Relaxed structures: Fd-3m Fe3O4(100) on Im-3m Na(100)

1 cell of Fe3O4(100) on 2 of Na(100), with [01-1] along [01-1]; the film is strained by +0.4% and +0.4% in the plane and −0.5% along its normal. The learned potential PET-MAD placed the film on the substrate, for up to three pairs of terminations. DFT then relaxed up to 6 Å on each side of the interface, with the rest of the substrate held and the rest of the film rigid, and the same atoms of each slab alone.

The interface (18 Fe, 12 Na and 24 O atoms), relaxed in r2SCAN+rVV10:
54
Lattice="4.1834 4.1834 0 -4.1834 4.1834 0 0 0 38.4" pbc="T T F"
Na -2.087 2.096 7.657
Na 2.096 2.096 7.657
Na 0.002 0.002 9.813
Na 0.002 4.185 9.813
Na -2.09 2.092 11.882
Na -2.09 6.276 11.882
Na -4.176 4.179 14.177
Na 0.024 4.212 14.174
Na -2.105 6.259 16.142
Na -2.034 2.132 16.403
Na 0.001 8.343 18.265
Na 0.078 4.24 18.585
Fe -2.019 2.156 19.834
O -0.81 0.923 20.303
O -3.246 3.361 20.329
O 1.145 3.18 20.394
O -0.986 5.317 20.388
Fe -2.936 5.412 20.619
Fe -1.077 7.277 20.748
Fe 0.037 4.205 21.531
Fe -1.024 1.025 22.545
Fe -3.138 3.143 22.554
O -1.049 3.117 22.587
O -3.181 5.175 22.562
O 1.139 5.311 22.601
O -1.036 7.319 22.659
Fe -2.119 6.235 23.738
Fe -1.126 3.047 24.605
O 3.107 5.227 24.631
O 1.052 7.276 24.631
O 0.961 3.162 24.743
O -1.007 5.13 24.74
Fe 1.083 5.251 24.679
Fe -0.029 8.326 25.71
O -1.036 3.136 26.707
Fe 1.016 3.097 26.746
O 0.977 5.149 26.707
Fe -1.075 5.189 26.746
O -3.127 5.228 26.785
O -1.115 7.241 26.785
Fe 2.062 6.234 27.782
O 1.056 3.057 28.779
Fe -3.167 5.189 28.818
O -1.115 5.228 28.779
Fe -1.075 7.28 28.818
O 3.148 5.149 28.858
O 0.977 7.32 28.858
Fe -0.029 4.143 29.855
O -1.115 3.057 30.93
O -3.207 5.149 30.852
O 1.056 5.228 30.93
Fe 3.108 5.189 30.891
O -1.036 7.32 30.852
Fe 1.016 7.28 30.891

The slab of Im-3m Na(100) alone (12 Na atoms), relaxed in r2SCAN+rVV10:
12
Lattice="4.1834 4.1834 0 -4.1834 4.1834 0 0 0 24" pbc="T T F"
Na -2.087 2.096 6.73
Na 2.096 2.096 6.73
Na 0.002 0.002 8.886
Na 0.002 4.185 8.886
Na -2.09 2.092 10.955
Na -2.09 6.276 10.955
Na -4.181 4.182 13.173
Na 0.001 4.183 13.172
Na -2.087 2.089 15.328
Na -2.09 6.273 15.328
Na -4.178 4.179 17.521
Na 0.005 4.181 17.52

The strained slab of Fd-3m Fe3O4(100) alone (18 Fe and 24 O atoms), relaxed in r2SCAN+rVV10:
42
Lattice="4.1834 4.1834 0 -4.1834 4.1834 0 0 0 25.6" pbc="T T F"
Fe -1.537 2.62 7.875
O 1.28 3.232 7.929
O -0.927 5.445 7.932
O -0.704 1.039 8.073
O -3.119 3.458 8.071
Fe -2.866 5.48 8.226
Fe -0.961 7.382 8.235
Fe 0.224 4.389 8.946
O -0.913 3.248 9.994
Fe -0.899 1.176 10.239
Fe -2.988 3.262 10.236
O -3.051 5.294 10.199
O 1.258 5.419 10.181
O -0.9 7.448 10.193
Fe -1.968 6.374 11.289
Fe -1.007 3.152 12.121
O -1.004 1.14 12.246
O -3.021 3.156 12.244
O 1.056 3.237 12.314
O -0.926 5.216 12.314
Fe 1.12 5.282 12.259
Fe -4.13 4.213 13.299
O -0.953 3.207 14.296
Fe 1.099 3.167 14.335
O 1.06 5.219 14.296
Fe -0.993 5.259 14.335
O -3.045 5.298 14.374
O -1.032 7.311 14.374
Fe -2.038 2.121 15.371
O -0.953 1.036 16.447
O 1.139 3.128 16.368
O -3.124 3.207 16.447
Fe -3.084 5.259 16.407
O -1.032 5.298 16.368
Fe -0.993 7.351 16.407
Fe 0.053 4.213 17.444
O -3.124 5.219 18.441
O -0.953 7.39 18.441
Fe -0.993 1.075 18.48
O -1.032 3.128 18.519
Fe -3.084 3.167 18.48
O 1.139 5.298 18.519

The interface (18 Fe, 12 Na and 24 O atoms), relaxed in r2SCAN+rVV10:
54
Lattice="4.1834 4.1834 0 -4.1834 4.1834 0 0 0 35.84" pbc="T T F"
Na -2.087 2.096 6.592
Na 2.096 2.096 6.592
Na 0.002 0.002 8.748
Na 0.002 4.185 8.748
Na -2.09 2.092 10.817
Na -2.09 6.276 10.817
Na 0.195 3.966 13.136
Na 3.962 4.387 13.068
Na -1.66 5.798 15.236
Na 1.493 6.816 15.35
Na -0.022 1.915 16.819
Na 2.266 4.177 16.816
O 2.037 6.235 17.539
O -3.931 4.014 17.627
O -1.982 6.217 17.679
O 0.021 4.112 17.805
Fe -1.95 4.056 17.953
Fe 0.071 6.243 18.007
Fe 1.112 3.036 18.961
Fe 2.085 6.267 19.699
Fe 0.024 8.223 19.76
O -0.048 1.953 19.901
O -2.13 4.089 19.933
O 2.22 4.184 19.902
O 0.058 6.174 19.967
Fe -1.041 5.131 21.044
Fe -0.048 1.936 21.923
Fe 2.16 4.168 21.948
O 2.136 6.17 21.913
O -0.013 8.301 21.92
O 2.032 2.078 22.031
O 0.084 4.019 22.034
Fe 1.058 7.228 22.992
O 0.051 2.039 23.989
Fe 0.012 4.091 24.028
O 2.064 4.051 23.989
Fe -2.08 6.182 24.028
O -2.04 4.13 24.068
O -0.028 6.143 24.068
Fe 3.149 5.137 25.065
Fe -2.08 4.091 26.101
O -0.028 4.13 26.062
O -2.04 6.143 26.062
Fe 0.012 6.182 26.101
O 2.064 6.222 26.14
O 0.051 8.235 26.14
Fe 1.058 3.045 27.137
O -2.119 4.051 28.134
O 0.051 6.222 28.134
O -0.028 1.96 28.213
O 2.143 4.13 28.213
Fe 2.104 6.182 28.173
Fe 0.012 8.274 28.173
Fe -1.034 5.137 29.21

The strained slab of Fd-3m Fe3O4(100) alone (18 Fe and 24 O atoms), relaxed in r2SCAN+rVV10:
42
Lattice="4.1834 4.1834 0 -4.1834 4.1834 0 0 0 25.6" pbc="T T F"
O -0.154 4.221 7.144
O -2.035 6.101 7.143
Fe -2.117 4.138 7.244
Fe -0.071 6.184 7.244
O 1.897 6.353 7.229
O 0.097 8.153 7.227
Fe 0.998 3.069 8.022
Fe 4.11 4.14 9.122
Fe 2.068 6.182 9.123
O -0.073 1.999 9.243
O -2.182 4.072 9.247
O 2.068 4.139 9.243
O -0.006 6.249 9.247
Fe -1.094 5.161 10.281
Fe -0.054 2.017 11.246
Fe 2.049 4.12 11.247
O 4.093 4.158 11.216
O 2.086 6.164 11.216
O 1.997 2.071 11.346
O -0.001 4.069 11.345
Fe 0.997 7.252 12.302
O -0.009 2.063 13.299
Fe -0.049 4.115 13.338
O 2.003 4.075 13.299
Fe -2.14 6.206 13.338
O -2.101 4.154 13.377
O -0.088 6.167 13.377
Fe 3.089 5.161 14.374
Fe -2.14 4.115 15.41
O -0.088 4.154 15.371
O -2.101 6.167 15.371
Fe -0.049 6.206 15.41
O 2.003 6.246 15.449
O -0.009 8.258 15.449
Fe 0.997 3.069 16.447
O -2.18 4.075 17.444
O -0.009 6.246 17.444
O -0.088 1.984 17.522
O 2.083 4.154 17.522
Fe 2.043 6.206 17.483
Fe -0.049 8.298 17.483
Fe -1.095 5.161 18.519
